Relaxed crystal structures

Zr2Ni3 (Fdd2), relaxed in r2SCAN:
{"group": "Fdd2", "cell": {"a": 8.442, "b": 12.401, "c": 5.746}, "sites": [["Zr", "16b", 0.0693, 0.2051, 0], ["Ni", "8a", 0, 0, 0.1173], ["Ni", "16b", 0.0469, 0.1056, 0.4597]]}

Zr3Ni2Zn9 (Immm), relaxed in r2SCAN:
{"group": "Immm", "cell": {"a": 4.172, "b": 8.854, "c": 11.498}, "sites": [["Zr", "2a", 0, 0, 0], ["Zr", "4i", 0, 0, 0.2992], ["Ni", "4h", 0, 0.1577, 0.5], ["Zn", "2d", 0.5, 0, 0.5], ["Zn", "8l", 0, 0.2792, 0.1332], ["Zn", "8l", 0, 0.3635, 0.3524]]}

ZrNiSi2 (Cmcm), relaxed in r2SCAN:
{"group": "Cmcm", "cell": {"a": 3.696, "b": 16.478, "c": 3.816}, "sites": [["Zr", "4c", 0, 0.0954, 0.25], ["Ni", "4c", 0, 0.3284, 0.25], ["Si", "4c", 0, 0.4605, 0.25], ["Si", "4c", 0, 0.7486, 0.25]]}

ZrNiSi2 (Cmcm), relaxed in PBEsol:
{"group": "Cmcm", "cell": {"a": 3.673, "b": 16.374, "c": 3.818}, "sites": [["Zr", "4c", 0, 0.0963, 0.25], ["Ni", "4c", 0, 0.3285, 0.25], ["Si", "4c", 0, 0.4607, 0.25], ["Si", "4c", 0, 0.7479, 0.25]]}

Ni2ZrGa (Fm-3m), relaxed in r2SCAN:
{"group": "Fm-3m", "cell": {"a": 6.063}, "sites": [["Ni", "8c", 0.25, 0.25, 0.25], ["Zr", "4a", 0, 0, 0], ["Ga", "4b", 0.5, 0.5, 0.5]]}

Ni2ZrIn (P63/mmc), relaxed in r2SCAN:
{"group": "P6_3/mmc", "cell": {"a": 4.288, "c": 7.986}, "sites": [["Ni", "4f", "1/3", "2/3", 0.5912], ["Zr", "2c", "1/3", "2/3", 0.25], ["In", "2a", 0, 0, 0]]}

Zr2Ni3Al5 (Cmc21), relaxed in r2SCAN:
{"group": "Cmc2_1", "cell": {"a": 4.007, "b": 23.742, "c": 6.35}, "sites": [["Zr", "4a", 0, 0.0221, 0], ["Zr", "4a", 0, 0.3271, 0.0381], ["Ni", "4a", 0, 0.1081, 0.7481], ["Ni", "4a", 0, 0.2737, 0.5499], ["Ni", "4a", 0, 0.4525, 0.7772], ["Al", "4a", 0, 0.0974, 0.3643], ["Al", "4a", 0, 0.2077, 0.8415], ["Al", "4a", 0, 0.2126, 0.251], ["Al", "4a", 0, 0.3748, 0.5153], ["Al", "4a", 0, 0.4466, 0.1667]]}

Zr2Ni3Al5 (R3m), relaxed in r2SCAN:
{"group": "R3m", "cell": {"a": 8.545, "c": 20.888}, "sites": [["Zr", "9b", 0.1305, 0.8695, 0.0683], ["Zr", "9b", 0.8603, 0.1397, 0.9299], ["Ni", "3a", 0, 0, -0.0078], ["Ni", "3a", 0, 0, 0.4997], ["Ni", "3a", 0, 0, 0.1761], ["Ni", "9b", 0.8304, 0.1696, 0.1641], ["Ni", "9b", 0.1658, 0.8342, 0.3322], ["Al", "3a", 0, 0, 0.8348], ["Al", "9b", 0.7778, 0.2222, 0.0537], ["Al", "9b", 0.2219, 0.7781, 0.9425], ["Al", "3a", 0, 0, 0.3791], ["Al", "3a", 0, 0, 0.6188], ["Al", "9b", 0.4936, 0.5064, 0.1249], ["Al", "9b", 0.4987, 0.5013, 0.8701]]}

Zr6Ni7Al16 (Fm-3m), relaxed in r2SCAN:
{"group": "Fm-3m", "cell": {"a": 12.018}, "sites": [["Zr", "24e", 0.1919, 0, 0], ["Ni", "4b", 0.5, 0.5, 0.5], ["Ni", "24d", 0, 0.25, 0.25], ["Al", "32f", 0.167, 0.167, 0.167], ["Al", "32f", 0.3809, 0.3809, 0.3809]]}

Zr2Ni3 (Cmcm), relaxed in r2SCAN:
{"group": "Cmcm", "cell": {"a": 14.041, "b": 4.693, "c": 4.567}, "sites": [["Zr", "8g", 0.1111, 0.7651, 0.25], ["Ni", "4c", 0, 0.2945, 0.25], ["Ni", "8g", 0.2031, 0.2918, 0.25]]}
